Relaxed structures from a DFT study of an O vacancy near the interface of SiO2 on GaN(1-100)

They can include metastable forms and reference structures, such as a clean host or a free molecule. Learned potentials proposed many of the starting structures, and made any amorphous part.

A periodic cell (Ga160H8N160O139Si70, charge +2), relaxed in HSE06:
537
Lattice="12.7344 10.3688 0 -12.7344 10.3688 0 -0.7418 0.9081 25.2844" pbc="T T T"
N -1.849 4.712 0.405
N -1.828 15.073 0.434
Ga -1.829 2.736 0.599
N 4.594 4.816 0.595
Ga 1.392 8.032 0.603
N -1.881 9.891 0.649
N -11.266 10.037 0.598
N 1.467 10.02 0.586
Ga -1.82 13.094 0.609
N 4.564 15.192 0.618
Ga 1.388 18.416 0.618
Ga 1.408 2.79 0.692
N -5.037 4.611 0.685
N 1.397 4.742 0.666
Ga -1.807 7.934 0.658
Ga -5.003 8.018 0.691
Ga 7.755 8.019 0.71
N 10.852 9.898 0.67
Ga 1.407 13.15 0.68
N -5.008 14.989 0.707
N 1.393 15.106 0.671
Ga -1.803 18.315 0.684
Ga -8.19 8.039 0.787
Ga 4.548 8.034 0.768
N -8.106 10.001 0.815
N 4.627 9.993 0.813
Ga -8.134 13.231 0.804
Ga 4.593 13.234 0.803
N -5.031 9.998 0.889
N 7.703 9.984 0.902
Ga -4.993 13.06 0.935
Ga 7.728 13.065 0.942
Ga -0.211 0.244 1.509
Ga -3.408 5.364 1.539
Ga -0.253 5.419 1.471
Ga -0.206 10.6 1.499
Ga -0.239 15.792 1.493
N -0.22 2.193 1.574
Ga -6.576 5.421 1.646
Ga 2.975 5.469 1.58
N -3.402 7.315 1.619
N -0.186 7.373 1.579
N -0.217 12.549 1.574
Ga -3.378 15.736 1.575
Ga 2.964 15.839 1.595
N -3.385 17.679 1.649
N -0.182 17.745 1.598
Ga 6.169 5.424 1.662
N -6.583 7.366 1.674
N 2.929 7.409 1.653
N 6.158 7.364 1.666
Ga -9.741 10.644 1.693
Ga -3.384 10.581 1.728
Ga 2.992 10.636 1.684
Ga 9.345 10.588 1.736
N -3.329 12.528 1.725
N 9.402 12.532 1.723
N -9.744 12.596 1.683
N 2.982 12.588 1.677
N 2.919 17.784 1.665
Ga -6.584 10.628 1.833
Ga 6.147 10.626 1.832
N -6.609 12.57 1.823
N 6.112 12.565 1.829
N -0.229 4.785 3.345
Ga -0.22 2.823 3.42
N -3.389 4.776 3.409
N 2.979 4.806 3.421
Ga -0.202 8.002 3.421
N -0.205 9.966 3.37
Ga -0.221 13.186 3.419
N -3.385 15.138 3.429
N -0.229 15.15 3.357
N 2.97 15.173 3.43
Ga -0.201 18.377 3.437
N -0.202 20.341 3.38
Ga -3.363 2.824 3.522
Ga 2.973 2.85 3.505
Ga -9.791 8.02 3.5
Ga -6.58 7.993 3.519
Ga -3.388 7.968 3.464
Ga 2.947 8.016 3.49
Ga 6.156 7.995 3.516
Ga 9.352 7.973 3.485
N -3.384 9.927 3.522
N 9.351 9.93 3.531
N -9.765 9.978 3.496
N 2.968 9.973 3.488
Ga -3.363 13.185 3.528
Ga 2.967 13.215 3.499
N -6.58 15.164 3.49
N 6.15 15.166 3.483
N -6.585 9.945 3.602
N 6.149 9.943 3.603
Ga -6.581 13.214 3.606
Ga 6.148 13.215 3.604
Ga -1.79 5.418 4.342
Ga 1.357 5.424 4.334
Ga 1.355 15.794 4.343
N -1.772 2.182 4.408
N 1.363 2.205 4.38
Ga -4.969 5.419 4.385
Ga 4.548 5.437 4.402
N -8.195 7.384 4.42
N -4.975 7.364 4.414
N -1.779 7.368 4.38
N 1.36 7.375 4.4
N 4.541 7.381 4.416
N 7.758 7.363 4.418
Ga -11.376 10.617 4.375
Ga -1.771 10.587 4.38
Ga 1.356 10.611 4.366
Ga 10.964 10.593 4.386
N -1.773 12.545 4.41
N -4.96 12.553 4.449
N 1.358 12.568 4.375
N 7.774 12.555 4.443
Ga -4.967 15.788 4.398
Ga -1.787 15.786 4.358
Ga 4.546 15.806 4.397
N -1.775 17.736 4.395
N 1.36 17.746 4.413
Ga -8.192 10.612 4.458
Ga -4.966 10.592 4.455
Ga 4.54 10.61 4.453
Ga 7.767 10.595 4.455
N -8.191 12.568 4.458
N 4.536 12.566 4.451
Ga -1.792 2.829 6.236
Ga 1.369 2.834 6.223
N -4.974 4.784 6.225
N -1.797 4.785 6.193
N 1.369 4.79 6.187
N 4.561 4.792 6.239
Ga -1.781 8.006 6.228
Ga 1.372 8.013 6.241
N -11.363 9.974 6.215
N -1.787 9.96 6.22
N 1.367 9.969 6.205
N 10.951 9.962 6.225
Ga -1.797 13.194 6.24
Ga 1.362 13.201 6.215
N -4.975 15.151 6.235
N -1.801 15.151 6.205
N 1.363 15.158 6.191
N 4.558 15.162 6.233
Ga -1.78 18.377 6.239
Ga -8.188 8.015 6.264
Ga -4.978 8.007 6.254
Ga 4.546 8.013 6.261
Ga 7.754 8.007 6.258
N -8.188 9.967 6.273
N -4.978 9.959 6.274
N 4.544 9.963 6.267
N 7.757 9.959 6.275
Ga -8.178 13.207 6.279
Ga -4.97 13.197 6.277
Ga 4.55 13.207 6.269
Ga 7.765 13.198 6.268
Ga 1.372 18.386 6.251
Ga -3.379 5.419 7.147
Ga -0.215 5.424 7.138
Ga 2.954 5.428 7.14
Ga -0.207 10.602 7.149
N 2.948 12.561 7.141
Ga -0.218 15.794 7.145
Ga 2.951 15.8 7.132
Ga 6.164 15.794 7.145
N -0.212 2.192 7.153
N -6.587 7.376 7.164
N -3.371 7.372 7.152
N -0.199 7.377 7.193
N 2.952 7.38 7.194
N 6.146 7.374 7.165
Ga -9.783 10.609 7.166
Ga -6.584 10.605 7.165
Ga -3.375 10.602 7.157
Ga 2.946 10.606 7.155
Ga 6.147 10.604 7.159
Ga 9.362 10.604 7.156
N -9.778 12.565 7.158
N -6.572 12.563 7.177
N -3.382 12.56 7.189
N -0.216 12.558 7.151
N 6.16 12.563 7.159
N 9.357 12.561 7.178
Ga -6.57 15.792 7.158
Ga -3.382 15.787 7.158
N -3.372 17.74 7.155
N -0.198 17.747 7.202
N 2.953 17.754 7.199
Ga -0.206 20.974 7.156
Ga -0.222 2.836 8.977
N -3.382 4.785 8.991
N -0.218 4.794 8.983
N 2.96 4.793 8.977
Ga -6.592 8.016 9.001
Ga -3.368 8.016 8.983
Ga -0.183 8.016 9.045
Ga 2.955 8.022 9.049
Ga 6.141 8.012 9.002
N -9.775 9.973 8.997
N -6.591 9.967 8.988
N -3.389 9.973 8.989
N -0.209 9.965 8.982
N 2.953 9.967 8.983
N 6.141 9.963 8.981
N 9.351 9.972 8.989
Ga -9.764 13.203 8.985
Ga -6.567 13.208 9.009
Ga -3.398 13.202 9.03
Ga -0.227 13.204 8.975
Ga 2.956 13.205 8.961
Ga 6.161 13.208 8.987
Ga 9.341 13.203 9.016
N -6.562 15.16 9.001
N -3.388 15.152 9.003
N -0.226 15.162 8.988
N 2.953 15.164 8.964
N 6.168 15.162 8.986
Ga -3.369 18.384 8.985
N -0.207 20.335 8.989
Ga -0.185 18.387 9.051
Ga 2.956 18.396 9.053
N -1.8 2.203 9.936
N 1.369 2.18 9.864
Ga -4.968 5.407 9.927
Ga -1.804 5.414 9.939
Ga 4.563 5.433 9.886
Ga 1.37 5.455 9.902
N -4.973 7.361 9.86
N -1.783 7.369 9.944
N 7.762 7.357 9.862
Ga -11.359 10.584 9.932
Ga -8.181 10.595 9.916
Ga -5.001 10.626 9.881
Ga -1.793 10.61 9.898
Ga 1.376 10.583 9.922
Ga 4.546 10.594 9.899
Ga 7.733 10.624 9.869
Ga 10.944 10.611 9.906
N 1.365 12.548 9.856
N -8.157 12.556 9.905
N -1.802 12.571 9.939
N 4.559 12.555 9.861
N 7.737 12.581 9.945
Ga -4.967 15.772 9.95
Ga -1.809 15.783 9.946
Ga 1.368 15.824 9.893
Ga 4.556 15.809 9.866
N -1.785 17.738 9.947
N -8.186 7.393 9.978
N 4.548 7.385 9.973
N -4.998 12.583 9.982
N 1.396 7.4 10.069
N 1.398 17.77 10.072
Ga 1.373 2.874 11.638
Ga -4.968 8.038 11.642
Ga 7.767 8.037 11.643
Ga 1.368 13.244 11.63
N 1.359 4.838 11.716
N 4.575 4.796 11.698
N 1.378 9.941 11.748
N -8.197 9.966 11.743
N -5.023 9.984 11.681
N -1.792 9.958 11.712
N 4.524 9.963 11.72
N 7.715 9.982 11.67
N 10.944 9.96 11.725
Ga -8.161 13.21 11.713
Ga 4.54 13.214 11.658
N 1.358 15.207 11.702
N 4.559 15.172 11.669
Ga -1.797 2.853 11.769
N -4.951 4.779 11.791
N -1.824 4.803 11.795
Ga -8.157 8.029 11.835
Ga -1.78 8.012 11.762
Ga 4.577 8.029 11.825
N -11.355 9.935 11.756
Ga -1.795 13.222 11.772
Ga 7.706 13.204 11.803
N -4.946 15.146 11.824
N -1.834 15.17 11.802
Ga -1.788 18.381 11.764
Ga -5.017 13.204 11.853
Ga 1.405 8.022 11.992
Ga 1.397 18.385 11.994
N -9.788 12.596 12.525
N 2.935 12.603 12.523
N -0.17 2.152 12.618
Ga 2.982 5.409 12.646
N -6.491 7.337 12.617
N 6.245 7.334 12.606
N -3.417 7.427 12.641
Ga -3.408 10.58 12.586
Ga 9.317 10.588 12.585
N -0.168 12.53 12.617
N 9.332 12.522 12.63
Ga 6.143 15.742 12.642
Ga 2.979 15.771 12.633
Ga -0.216 5.386 12.743
Ga 6.126 10.548 12.657
Ga -9.782 10.617 12.709
Ga -6.598 10.551 12.692
Ga -0.209 10.565 12.667
Ga 2.952 10.62 12.708
N -3.386 12.513 12.651
N 6.079 12.513 12.712
Ga -6.585 15.746 12.678
Ga -0.214 15.747 12.727
N -3.419 17.798 12.651
Ga -0.207 20.916 12.694
Ga -3.391 5.447 12.789
N -6.613 12.512 12.849
Ga -3.385 15.82 12.823
N -0.242 7.345 12.911
N -0.251 17.699 12.895
N 3.098 7.377 13.069
N 3.098 17.734 13.091
H -3.336 12.774 13.635
H 9.359 12.793 13.613
O 2.9 4.443 14.149
O 2.878 14.828 14.147
Si 0.028 2.782 14.239
O -0.177 4.363 14.247
Si 6.36 7.971 14.245
Si -3.522 8.179 14.244
O -6.641 9.541 14.218
O 6.076 9.538 14.18
O -3.592 9.771 14.182
O 9.149 9.786 14.184
H -9.881 10.304 14.193
H 2.863 10.284 14.19
Si -9.855 13.228 14.16
Si 0.026 13.158 14.243
Si 2.877 13.242 14.163
O -0.171 14.738 14.233
O -6.722 14.799 14.238
O 5.973 14.778 14.175
Si -6.361 7.969 14.255
O -0.271 9.663 14.252
Si 5.736 13.207 14.312
Si -3.53 18.563 14.251
O -0.224 19.98 14.272
Si -6.994 13.242 14.449
Si -0.6 8.124 14.499
Si -0.597 18.443 14.497
O -3.244 5.066 14.572
O -3.252 15.442 14.62
O 1.491 2.314 14.789
Si 3.618 7.497 14.825
O -8.491 12.715 14.843
O 1.489 12.702 14.809
O 4.255 12.731 14.816
Si 3.618 17.839 14.838
O 5.19 7.077 14.927
O -4.908 7.599 14.89
O 7.816 7.613 14.886
O -2.133 7.764 14.933
O -2.14 18.141 14.936
O -7.536 7.112 14.967
O -1.105 1.982 15.069
O -1.116 12.364 15.058
O 6.644 12.51 15.418
O -9.12 8.923 15.643
O 2.769 6.47 15.741
O 3.682 8.906 15.665
O 0.136 17.715 15.738
O 0.163 7.526 15.783
O -6.255 12.742 15.8
O 2.852 16.826 15.833
Si -3.383 4.753 16.135
Si -3.182 15.172 16.196
O 7.912 14.488 16.435
Si -1.382 2.364 16.605
O -2.312 3.651 16.641
Si -1.525 12.695 16.577
O -1.923 14.247 16.633
O -4.493 14.356 16.647
Si 7.245 13.088 16.788
O -2.767 11.72 16.929
Si -5.642 13.405 17.123
O -3.246 5.937 17.233
Si -8.92 9.162 17.218
O 8.191 11.856 17.161
O 0.033 2.732 17.295
Si 3.92 9.082 17.27
O -3.143 16.373 17.277
Si 0.104 17.934 17.346
Si 2.713 6.399 17.355
Si 0.059 7.639 17.396
O 10.74 11.481 17.416
O -0.261 12.447 17.527
Si 2.791 16.772 17.452
O 0.454 19.507 17.506
O 2.808 10.179 17.69
O -9.931 10.323 17.694
O 0.36 9.179 17.788
O 1.208 6.607 17.896
O 3.68 7.584 17.885
O 1.257 16.947 17.918
O 3.228 4.992 17.989
O -9.103 7.724 17.951
O 5.298 9.549 18.001
O -7.457 9.579 17.966
O -5.171 12.145 18.023
O 6.272 13.433 18.018
O -1.304 7.289 18.152
Si 9.322 11.467 18.197
O -6.555 14.283 18.197
O 3.459 15.492 18.155
O -1.215 17.697 18.228
Si -3.641 11.708 18.278
Si -11.328 9.977 18.469
Si -2.687 6.594 18.581
Si 1.537 9.868 18.633
O 1.717 13.702 18.738
Si -2.585 16.965 18.665
Si 0.336 2.446 18.845
O 9.054 10.022 18.79
O -3.687 10.236 18.883
Si 0.522 12.662 18.912
O -3.821 7.666 19.054
O -12.036 11.266 19.071
O -3.765 17.896 19.246
O 1.61 3.288 19.27
Si 2.903 4.146 19.318
O 9.337 12.604 19.348
O -2.991 12.792 19.272
Si 3.073 14.358 19.259
O 1.063 11.212 19.369
O 4.185 13.217 19.427
Si -7.211 9.35 19.513
Si 5.775 12.977 19.473
Si 5.665 9.906 19.562
O -8.561 13.518 19.631
O 2.033 8.772 19.703
O 6.14 11.433 19.688
Si -7.098 14.124 19.681
O 1.828 19.363 19.658
O -0.869 2.946 19.759
Si -4.081 9.025 19.832
O -2.408 5.692 19.911
Si 8.561 8.947 19.87
O -2.241 15.991 19.949
O -0.47 13.27 20.02
O 6.942 9.016 20.056
O -5.758 9.144 20.054
Si -2.23 2.431 20.447
O -8.419 9.463 20.514
O 4.342 9.786 20.518
Si -1.928 12.797 20.491
O 2.838 5.095 20.622
O 6.453 13.773 20.715
O 2.923 15.021 20.732
O -6.044 13.585 20.798
O -7.269 15.586 20.796
Si -9.909 8.699 20.853
Si 3.1 8.811 20.9
O 3.277 17.554 20.891
O -1.817 11.275 20.962
O 10.838 11.347 21.025
O -4.654 5.43 21.139
O 3.926 7.42 21.083
O -3.267 9.124 21.219
O 5.352 16.074 21.183
Si -3.053 5.156 21.307
O 9.393 9.168 21.252
O -4.448 15.642 21.271
Si 3.935 5.891 21.449
Si -2.807 15.465 21.373
O -2.74 3.573 21.455
O -2.48 13.891 21.537
Si 6.649 15.146 21.531
Si 3.757 16.154 21.507
Si -5.831 14.975 21.65
O -0.632 8.979 21.772
Si -1.959 9.922 21.822
O -0.699 19.398 21.768
Si -2.043 20.327 21.829
O -10.708 9.13 22.149
O 2.126 9.074 22.147
O -2.434 5.815 22.68
O -2.262 16.17 22.742
Si 0.638 9.263 22.786
Si 0.54 19.678 22.808
O 3.703 5.692 23.025
O 0.368 10.85 23.086
O -12.405 10.899 23.107
O 6.686 15.04 23.146
O 3.407 16.125 23.092
O -6.172 15.111 23.18
O -2.173 10.443 23.321
O 10.552 10.423 23.358
O -4.509 11.047 23.814
O 8.228 11.05 23.833
O -10.093 11.257 23.834
O 2.648 11.251 23.836
O -4.492 6.607 23.943
O -7.291 11.091 23.871
O 5.444 11.069 23.886
O -4.418 16.867 23.88
Si -2.884 6.481 24.102
O -7.143 6.78 24.076
O 5.673 6.88 24.131
O 0.577 8.41 24.145
Si -2.815 16.829 24.136
Si -5.857 5.843 24.242
O 0.516 18.815 24.158
Si 4.088 6.591 24.343
Si -2.98 11.408 24.3
Si 9.752 11.41 24.316
Si 1.114 11.644 24.254
Si -11.623 11.664 24.268
Si -5.818 16.264 24.298
Si 4.006 16.957 24.348
O -2.632 2.602 24.373
O 0.819 2.859 24.368
O -2.324 7.94 24.362
O -2.653 12.974 24.37
O 0.788 13.201 24.359
O -2.333 18.31 24.396
O 3.462 8.039 24.482
O -9.276 8.072 24.503
H -5.735 8.725 24.459
H 7.139 8.706 24.485
Si -5.858 11.55 24.539
Si 6.873 11.541 24.547
Si -8.695 11.665 24.502
Si 4.045 11.666 24.499
O -8.647 13.258 24.538
O 4.082 13.258 24.541
O -5.752 13.13 24.629
O 6.958 13.113 24.66
H 0.678 5.987 24.986
H 0.678 16.354 24.993
